Relaxed structures: P42/mnm SnO2(101) on Cmc21 Si2N2O(010)

3 cells of SnO2(101) on 2 of Si2N2O(010), with [010] along [001]; the film is strained by +3.2% and +2.0% in the plane and −1.9% along its normal. The learned potential PET-MAD placed the film on the substrate, for up to three pairs of terminations. DFT then relaxed up to 6 Å on each side of the interface, with the rest of the substrate held and the rest of the film rigid, and the same atoms of each slab alone.

The interface (56 N, 112 O, 56 Si and 42 Sn atoms), relaxed in r2SCAN+rVV10:
266
Lattice="4.8488 0 0 0 17.7486 0 0 0 50.4" pbc="T T F"
N 3.146 2.575 7.068
O 0.42 4.437 7.053
N 3.148 6.303 7.064
N 3.146 11.449 7.068
O 0.42 13.311 7.053
N 3.148 15.178 7.064
Si 4.65 2.983 7.424
Si 4.651 5.891 7.424
Si 4.65 11.858 7.424
Si 4.651 14.765 7.424
O 2.526 0.001 7.961
O 2.526 8.875 7.961
Si 2.441 1.605 8.232
Si 2.442 7.27 8.23
Si 2.441 10.48 8.232
Si 2.442 16.144 8.23
N 0.771 2.058 8.448
N 0.772 6.817 8.446
N 0.771 10.932 8.448
N 0.772 15.691 8.446
N 3.169 1.896 9.815
N 3.17 6.978 9.815
N 3.169 10.77 9.815
N 3.17 15.852 9.815
Si 4.847 1.571 9.944
Si 4.848 7.303 9.941
Si 4.847 10.445 9.944
Si 4.848 16.177 9.941
O 0.305 0 10.185
O 0.305 8.874 10.185
O 2.665 4.436 10.686
O 2.665 13.311 10.686
Si 2.427 2.857 11.029
Si 2.427 6.016 11.029
Si 2.427 11.732 11.029
Si 2.427 14.89 11.029
N 0.75 2.496 11.186
N 0.751 6.38 11.186
N 0.75 11.37 11.186
N 0.751 15.254 11.186
N 3.174 2.507 12.547
N 3.174 6.367 12.547
N 3.174 11.381 12.547
N 3.174 15.242 12.547
Si 4.848 2.869 12.694
Si 4.848 6.005 12.694
Si 4.848 11.743 12.694
Si 4.848 14.879 12.694
O 0.255 4.437 13.034
O 0.255 13.311 13.034
O 2.679 0 13.438
O 2.679 8.874 13.438
Si 2.423 1.568 13.779
Si 2.423 7.306 13.779
Si 2.423 10.442 13.779
Si 2.423 16.181 13.779
N 0.749 1.93 13.926
N 0.749 6.944 13.926
N 0.749 10.805 13.926
N 0.749 15.818 13.926
N 3.174 1.93 15.291
N 3.174 6.944 15.291
N 3.174 10.805 15.291
N 3.174 15.818 15.291
Si 4.848 1.568 15.439
Si 4.848 7.306 15.439
Si 4.848 10.442 15.439
Si 4.848 16.181 15.439
O 0.255 0 15.779
O 0.255 8.874 15.779
O 2.679 4.437 16.183
O 2.679 13.311 16.183
Si 2.423 2.869 16.523
Si 2.423 6.005 16.523
Si 2.423 11.743 16.523
Si 2.423 14.879 16.523
N 0.749 2.507 16.671
N 0.749 6.367 16.671
N 0.749 11.381 16.671
N 0.749 15.242 16.671
N 3.174 2.507 18.036
N 3.174 6.367 18.036
N 3.174 11.381 18.036
N 3.174 15.242 18.036
Si 4.848 2.869 18.183
Si 4.848 6.005 18.183
Si 4.848 11.743 18.183
Si 4.848 14.879 18.183
O 0.255 4.437 18.524
O 0.255 13.311 18.524
O 2.679 0 18.928
O 2.679 8.874 18.928
Si 2.423 1.568 19.268
Si 2.423 7.306 19.268
Si 2.423 10.442 19.268
Si 2.423 16.181 19.268
N 0.749 1.93 19.415
N 0.749 6.944 19.415
N 0.749 10.805 19.415
N 0.749 15.818 19.415
N 3.132 1.947 20.787
N 3.212 6.91 20.757
N 3.225 10.846 20.751
N 3.142 15.796 20.785
Si 4.801 1.556 20.908
Si 0.026 7.312 20.939
Si 0.038 10.449 20.944
Si 4.812 16.18 20.914
O 0.19 17.744 21.225
O 0.241 8.879 21.257
O 2.607 4.423 21.754
O 2.651 13.328 21.786
Si 2.326 2.846 22.03
Si 2.476 6.024 22.023
Si 2.513 11.725 22.03
Si 2.357 14.905 22.042
N 0.671 2.415 22.196
N 0.833 6.471 22.211
N 0.865 11.294 22.209
N 0.695 15.318 22.2
N 3.031 2.408 23.548
N 3.302 6.492 23.479
N 3.359 11.234 23.468
N 3.075 15.362 23.55
Si 4.685 2.854 23.655
O 0.101 4.42 23.737
Si 0.069 6.003 23.7
Si 0.121 11.741 23.712
Si 4.725 14.897 23.673
O 0.1 13.325 23.8
O 2.163 8.877 24.004
O 1.874 17.746 24.365
Si 2.399 7.397 24.583
Si 2.469 10.345 24.592
Si 2.071 1.594 24.72
Si 2.132 16.158 24.743
N 0.975 6.589 25.04
N 1.052 11.166 25.045
N 0.542 2.251 25.07
N 0.598 15.492 25.093
O 3.292 10.272 26.033
O 3.25 4.46 26.102
O 3.125 7.479 26.073
O 3.027 13.44 26.096
O 2.854 1.492 26.183
O 2.992 16.34 26.158
Sn 4.345 2.956 26.803
Sn 1.873 5.763 26.816
Sn 1.887 11.98 26.828
Sn 4.356 14.785 26.808
Sn 4.364 8.841 27.009
Sn 1.876 0.01 27.181
O 0.383 1.213 27.719
O 0.894 4.173 27.703
O 0.505 7.172 27.741
O 0.938 10.111 27.672
O 0.481 13.149 27.703
O 0.815 16.113 27.818
O 2.857 11.623 28.642
O 3.359 2.731 28.675
O 2.833 5.737 28.687
O 3.351 8.67 28.737
O 3.369 14.624 28.694
O 2.898 17.524 28.84
Sn 1.935 4.047 29.486
Sn 4.326 6.97 29.51
Sn 1.887 9.971 29.498
Sn 4.283 12.928 29.476
Sn 1.882 15.82 29.545
Sn 4.334 1.125 29.555
O 0.968 2.367 30.293
O 0.427 5.292 30.298
O 0.934 8.281 30.31
O 0.411 11.242 30.276
O 0.93 14.161 30.314
O 0.457 17.172 30.336
O 3.361 0.934 31.32
O 2.86 3.893 31.32
O 3.361 6.85 31.32
O 2.86 9.809 31.32
O 3.361 12.766 31.32
O 2.86 15.725 31.32
Sn 1.899 2.212 32.114
Sn 4.323 5.171 32.114
Sn 1.899 8.129 32.114
Sn 4.323 11.087 32.114
Sn 1.899 14.045 32.114
Sn 4.323 17.003 32.114
O 0.936 0.532 32.908
O 0.435 3.489 32.907
O 0.936 6.448 32.908
O 0.435 9.406 32.907
O 0.936 12.364 32.908
O 0.435 15.322 32.907
O 2.86 2.043 33.926
O 3.361 5 33.925
O 2.86 7.959 33.926
O 3.361 10.916 33.925
O 2.86 13.875 33.926
O 3.361 16.833 33.925
Sn 1.899 0.363 34.719
Sn 4.323 3.321 34.719
Sn 1.899 6.279 34.719
Sn 4.323 9.238 34.719
Sn 1.899 12.195 34.719
Sn 4.323 15.154 34.719
O 0.435 1.64 35.512
O 0.936 4.599 35.513
O 0.435 7.556 35.512
O 0.936 10.515 35.513
O 0.435 13.472 35.512
O 0.936 16.431 35.513
O 2.86 0.193 36.531
O 3.361 3.151 36.53
O 2.86 6.109 36.531
O 3.361 9.067 36.53
O 2.86 12.026 36.531
O 3.361 14.983 36.53
Sn 4.323 1.472 37.324
Sn 1.899 4.429 37.325
Sn 4.323 7.388 37.324
Sn 1.899 10.346 37.325
Sn 4.323 13.304 37.324
Sn 1.899 16.262 37.325
O 0.936 2.749 38.118
O 0.435 5.706 38.117
O 0.936 8.665 38.118
O 0.435 11.622 38.117
O 0.936 14.581 38.118
O 0.435 17.539 38.117
O 3.365 1.327 39.135
O 2.856 4.284 39.136
O 3.365 7.244 39.135
O 2.856 10.2 39.136
O 3.365 13.16 39.135
O 2.856 16.116 39.136
Sn 1.934 2.601 39.933
Sn 4.288 5.56 39.932
Sn 1.934 8.517 39.933
Sn 4.288 11.476 39.932
Sn 1.934 14.433 39.933
Sn 4.288 17.392 39.932
O 0.936 0.916 40.63
O 0.437 3.874 40.627
O 0.936 6.832 40.63
O 0.437 9.79 40.627
O 0.936 12.748 40.63
O 0.437 15.706 40.627
O 2.845 2.433 41.813
O 3.375 5.388 41.812
O 2.845 8.349 41.813
O 3.375 11.304 41.812
O 2.845 14.265 41.813
O 3.375 17.22 41.812
Sn 1.696 0.68 42.488
Sn 4.529 3.638 42.485
Sn 1.696 6.597 42.488
Sn 4.529 9.554 42.485
Sn 1.696 12.513 42.488
Sn 4.529 15.47 42.485
O 0.426 2.008 43.333
O 0.947 4.968 43.339
O 0.426 7.924 43.333
O 0.947 10.885 43.339
O 0.426 13.841 43.333
O 0.947 16.801 43.339

The strained slab of P42/mnm SnO2(101) alone (84 O and 42 Sn atoms), relaxed in r2SCAN+rVV10:
126
Lattice="4.8488 0 0 0 17.7486 0 0 0 30.24" pbc="T T F"
O 2.858 1.654 6.512
O 3.38 4.612 6.512
O 2.858 7.57 6.513
O 3.38 10.528 6.512
O 2.858 13.487 6.512
O 3.38 16.444 6.512
Sn 2.11 0.026 7.356
Sn 4.128 2.984 7.357
Sn 2.11 5.942 7.357
Sn 4.128 8.9 7.357
Sn 2.11 11.858 7.356
Sn 4.128 14.816 7.356
O 0.427 1.239 8.027
O 0.96 4.196 8.027
O 0.428 7.155 8.027
O 0.961 10.113 8.027
O 0.428 13.071 8.027
O 0.961 16.029 8.027
O 3.369 2.761 9.208
O 2.869 5.72 9.208
O 3.369 8.678 9.209
O 2.869 11.636 9.208
O 3.369 14.594 9.208
O 2.869 17.552 9.208
Sn 4.367 1.071 9.91
Sn 1.871 4.029 9.91
Sn 4.367 6.987 9.91
Sn 1.871 9.945 9.91
Sn 4.367 12.903 9.91
Sn 1.871 15.861 9.91
O 0.952 2.34 10.7
O 0.437 5.298 10.7
O 0.952 8.257 10.7
O 0.437 11.215 10.7
O 0.952 14.173 10.7
O 0.437 17.131 10.7
O 3.369 0.924 11.72
O 2.868 3.882 11.72
O 3.369 6.84 11.72
O 2.868 9.799 11.72
O 3.369 12.756 11.72
O 2.868 15.715 11.72
Sn 1.907 2.202 12.514
Sn 4.332 5.161 12.514
Sn 1.907 8.119 12.514
Sn 4.332 11.077 12.514
Sn 1.907 14.035 12.514
Sn 4.332 16.993 12.514
O 0.944 0.522 13.308
O 0.443 3.479 13.307
O 0.944 6.438 13.308
O 0.443 9.395 13.307
O 0.944 12.354 13.308
O 0.443 15.312 13.307
O 2.868 2.033 14.326
O 3.369 4.99 14.325
O 2.868 7.949 14.326
O 3.369 10.906 14.325
O 2.868 13.865 14.326
O 3.369 16.823 14.325
Sn 1.907 0.353 15.119
Sn 4.332 3.311 15.119
Sn 1.907 6.269 15.119
Sn 4.332 9.228 15.119
Sn 1.907 12.185 15.119
Sn 4.332 15.144 15.119
O 0.443 1.63 15.912
O 0.944 4.589 15.913
O 0.443 7.546 15.912
O 0.944 10.505 15.913
O 0.443 13.462 15.912
O 0.944 16.421 15.913
O 2.868 0.183 16.931
O 3.369 3.141 16.93
O 2.868 6.099 16.931
O 3.369 9.057 16.93
O 2.868 12.016 16.931
O 3.369 14.973 16.93
Sn 4.332 1.462 17.724
Sn 1.907 4.419 17.724
Sn 4.332 7.378 17.724
Sn 1.907 10.335 17.724
Sn 4.332 13.294 17.724
Sn 1.907 16.252 17.724
O 0.944 2.739 18.518
O 0.443 5.696 18.517
O 0.944 8.655 18.518
O 0.443 11.612 18.517
O 0.944 14.571 18.518
O 0.443 17.529 18.517
O 3.374 1.317 19.535
O 2.864 4.274 19.536
O 3.374 7.234 19.535
O 2.864 10.19 19.536
O 3.374 13.15 19.535
O 2.864 16.106 19.536
Sn 1.942 2.591 20.333
Sn 4.297 5.55 20.332
Sn 1.942 8.507 20.333
Sn 4.297 11.466 20.332
Sn 1.942 14.423 20.333
Sn 4.297 17.382 20.332
O 0.944 0.906 21.029
O 0.445 3.864 21.027
O 0.944 6.822 21.029
O 0.445 9.78 21.027
O 0.944 12.738 21.029
O 0.445 15.696 21.027
O 2.854 2.422 22.213
O 3.383 5.378 22.212
O 2.854 8.339 22.213
O 3.383 11.294 22.212
O 2.854 14.255 22.213
O 3.383 17.21 22.212
Sn 1.704 0.67 22.888
Sn 4.537 3.627 22.885
Sn 1.704 6.587 22.888
Sn 4.537 9.544 22.885
Sn 1.704 12.503 22.888
Sn 4.537 15.46 22.885
O 0.434 1.998 23.733
O 0.955 4.958 23.739
O 0.434 7.914 23.733
O 0.955 10.875 23.739
O 0.434 13.83 23.733
O 0.955 16.791 23.739

The interface (56 N, 112 O, 56 Si and 42 Sn atoms), relaxed in r2SCAN+rVV10:
266
Lattice="4.8488 0 0 0 17.7486 0 0 0 50.4" pbc="T T F"
O 2.941 0.002 6.776
O 2.941 8.876 6.776
N 0.738 1.727 7.319
N 0.739 7.149 7.32
N 0.738 10.601 7.319
N 0.739 16.024 7.32
Si 2.283 1.341 7.45
Si 2.285 7.535 7.446
Si 2.283 10.215 7.45
Si 2.285 16.409 7.446
N 3.2 1.956 8.693
N 3.2 6.92 8.691
N 3.2 10.83 8.693
N 3.2 15.794 8.691
Si 0.031 1.547 8.827
Si 0.031 7.331 8.828
Si 0.031 10.421 8.827
Si 0.031 16.205 8.828
O 0.117 0.002 9.387
O 0.117 8.876 9.387
O 2.716 4.438 9.58
O 2.716 13.313 9.58
Si 2.417 2.892 9.933
Si 2.416 5.984 9.934
Si 2.417 11.767 9.933
Si 2.416 14.858 9.934
N 0.75 2.534 10.061
N 0.75 6.344 10.062
N 0.75 11.408 10.061
N 0.75 15.218 10.062
N 3.174 2.513 11.431
N 3.175 6.363 11.43
N 3.174 11.387 11.431
N 3.175 15.237 11.43
Si 0 2.872 11.575
Si 0 6.002 11.576
Si 0 11.747 11.575
Si 0 14.876 11.576
O 0.246 4.437 11.932
O 0.246 13.312 11.932
O 2.679 0 12.316
O 2.679 8.874 12.316
Si 2.423 1.568 12.657
Si 2.423 7.306 12.657
Si 2.423 10.442 12.657
Si 2.423 16.181 12.657
N 0.749 1.93 12.804
N 0.749 6.944 12.804
N 0.749 10.805 12.804
N 0.749 15.818 12.804
N 3.174 1.93 14.169
N 3.174 6.944 14.169
N 3.174 10.805 14.169
N 3.174 15.818 14.169
Si 4.848 1.568 14.317
Si 4.848 7.306 14.317
Si 4.848 10.442 14.317
Si 4.848 16.181 14.317
O 0.255 0 14.657
O 0.255 8.874 14.657
O 2.679 4.437 15.061
O 2.679 13.311 15.061
Si 2.423 2.869 15.401
Si 2.423 6.005 15.401
Si 2.423 11.743 15.401
Si 2.423 14.879 15.401
N 0.749 2.507 15.549
N 0.749 6.367 15.549
N 0.749 11.381 15.549
N 0.749 15.242 15.549
N 3.174 2.507 16.914
N 3.174 6.367 16.914
N 3.174 11.381 16.914
N 3.174 15.242 16.914
Si 4.848 2.869 17.061
Si 4.848 6.005 17.061
Si 4.848 11.743 17.061
Si 4.848 14.879 17.061
O 0.255 4.437 17.402
O 0.255 13.311 17.402
O 2.679 0 17.806
O 2.679 8.874 17.806
Si 2.423 1.568 18.146
Si 2.423 7.306 18.146
Si 2.423 10.442 18.146
Si 2.423 16.181 18.146
N 0.749 1.93 18.294
N 0.749 6.944 18.294
N 0.749 10.805 18.294
N 0.749 15.818 18.294
N 3.174 1.93 19.659
N 3.174 6.944 19.659
N 3.174 10.805 19.659
N 3.174 15.818 19.659
Si 4.848 1.568 19.806
Si 4.848 7.306 19.806
Si 4.848 10.442 19.806
Si 4.848 16.181 19.806
O 0.262 8.878 20.13
O 0.246 17.746 20.166
O 2.702 4.498 20.591
O 2.687 13.281 20.651
Si 2.493 2.915 20.867
Si 2.419 6.068 20.948
Si 2.375 11.694 20.928
Si 2.436 14.866 20.908
N 0.832 2.531 20.956
N 0.755 15.216 21.027
N 0.744 6.433 21.073
N 0.686 11.378 21.066
N 3.338 2.537 22.336
N 3.057 11.249 22.447
N 3.193 15.269 22.439
Si 0.139 2.914 22.45
Si 4.812 6.027 22.549
N 3.146 6.438 22.475
Si 0.008 14.842 22.53
Si 4.72 11.7 22.574
O 0.29 4.461 22.776
O 0.156 13.276 22.894
O 2.725 0.078 23.148
Si 2.687 1.65 23.619
N 1.028 2.058 23.643
O 2.333 8.778 23.634
Si 2.468 16.296 23.615
N 0.799 15.805 23.735
Si 2.229 10.422 23.774
N 0.555 10.777 23.837
N 0.683 6.669 23.947
Si 2.345 7.141 23.894
Si 0.359 1.609 25.082
N 3.542 1.875 25.126
Si 0.053 16.36 25.139
Si 4.482 10.314 25.195
N 2.976 11.096 25.193
N 3.227 16.262 25.211
N 3.058 6.292 25.282
O 0.848 0.05 25.419
Si 4.745 6.237 25.406
O 4.116 8.74 25.374
O 0.319 4.804 26.176
O 1.026 13.113 26.336
O 1.021 2.238 26.421
O 0.747 7.179 26.547
O 0.659 15.787 26.545
O 0.43 10.398 26.64
Sn 2.045 11.542 27.035
Sn 2.302 17.116 27.015
Sn 4.138 2.782 27.147
Sn 2.038 5.721 27.09
Sn 4.355 8.607 27.344
Sn 4.584 14.203 27.312
O 3.524 0.821 27.827
O 2.8 3.972 27.898
O 2.851 9.788 27.976
O 3.48 12.665 28.002
O 3.086 15.505 27.997
O 3.361 6.914 28.086
O 1.173 17.226 28.839
O 0.338 2.555 28.996
O 1.012 5.433 28.958
O 1.102 11.384 29.02
O 0.499 8.394 29.08
O 0.577 14.237 29.118
Sn 4.474 0.764 29.719
Sn 1.899 3.76 29.776
Sn 4.406 6.681 29.817
Sn 1.967 9.687 29.799
Sn 4.444 12.537 29.825
Sn 2.039 15.547 29.796
O 2.871 2.007 30.496
O 3.527 16.829 30.535
O 3.456 4.966 30.569
O 2.945 7.97 30.599
O 3.484 10.885 30.593
O 2.985 13.864 30.6
O 0.538 0.616 31.6
O 1.039 3.573 31.599
O 0.538 6.532 31.6
O 1.039 9.489 31.599
O 0.538 12.448 31.6
O 1.039 15.405 31.599
Sn 2.002 1.894 32.393
Sn 4.426 4.852 32.394
Sn 2.002 7.811 32.393
Sn 4.426 10.768 32.394
Sn 2.002 13.727 32.393
Sn 4.426 16.684 32.394
O 2.962 0.212 33.186
O 3.463 3.172 33.187
O 2.962 6.129 33.186
O 3.463 9.088 33.187
O 2.962 12.045 33.186
O 3.463 15.004 33.187
O 1.039 1.724 34.204
O 0.538 4.682 34.205
O 1.039 7.64 34.204
O 0.538 10.599 34.205
O 1.039 13.556 34.204
O 0.538 16.515 34.205
Sn 2.002 0.045 34.998
Sn 4.426 3.002 34.999
Sn 2.002 5.961 34.998
Sn 4.426 8.918 34.999
Sn 2.002 11.877 34.998
Sn 4.426 14.835 34.999
O 3.463 1.322 35.792
O 2.962 4.279 35.791
O 3.463 7.238 35.792
O 2.962 10.195 35.791
O 3.463 13.154 35.792
O 2.962 16.111 35.791
O 0.538 2.833 36.81
O 1.039 5.79 36.81
O 0.538 8.749 36.81
O 1.039 11.706 36.81
O 0.538 14.665 36.81
O 1.039 17.622 36.81
Sn 4.426 1.153 37.604
Sn 2.002 4.111 37.604
Sn 4.426 7.069 37.604
Sn 2.002 10.027 37.604
Sn 4.426 12.985 37.604
Sn 2.002 15.944 37.604
O 2.962 2.429 38.397
O 3.463 5.388 38.398
O 2.962 8.346 38.397
O 3.463 11.305 38.398
O 2.962 14.262 38.397
O 3.463 17.221 38.398
O 0.534 1.007 39.415
O 1.044 3.967 39.415
O 0.534 6.923 39.415
O 1.044 9.883 39.415
O 0.534 12.839 39.415
O 1.044 15.799 39.415
Sn 1.967 2.283 40.212
Sn 4.461 5.24 40.212
Sn 1.967 8.199 40.212
Sn 4.461 11.156 40.212
Sn 1.967 14.115 40.212
Sn 4.461 17.073 40.212
O 2.965 0.597 40.906
O 3.463 3.555 40.909
O 2.965 6.513 40.906
O 3.463 9.471 40.909
O 2.965 12.429 40.906
O 3.463 15.388 40.909
O 1.053 2.111 42.091
O 0.524 5.072 42.092
O 1.053 8.027 42.091
O 0.524 10.988 42.092
O 1.053 13.943 42.091
O 0.524 16.904 42.092
Sn 2.207 0.361 42.765
Sn 4.224 3.32 42.768
Sn 2.207 6.277 42.765
Sn 4.224 9.236 42.768
Sn 2.207 12.193 42.765
Sn 4.224 15.152 42.768
O 3.474 1.692 43.618
O 2.953 4.647 43.612
O 3.474 7.608 43.618
O 2.953 10.564 43.612
O 3.474 13.524 43.618
O 2.953 16.48 43.612
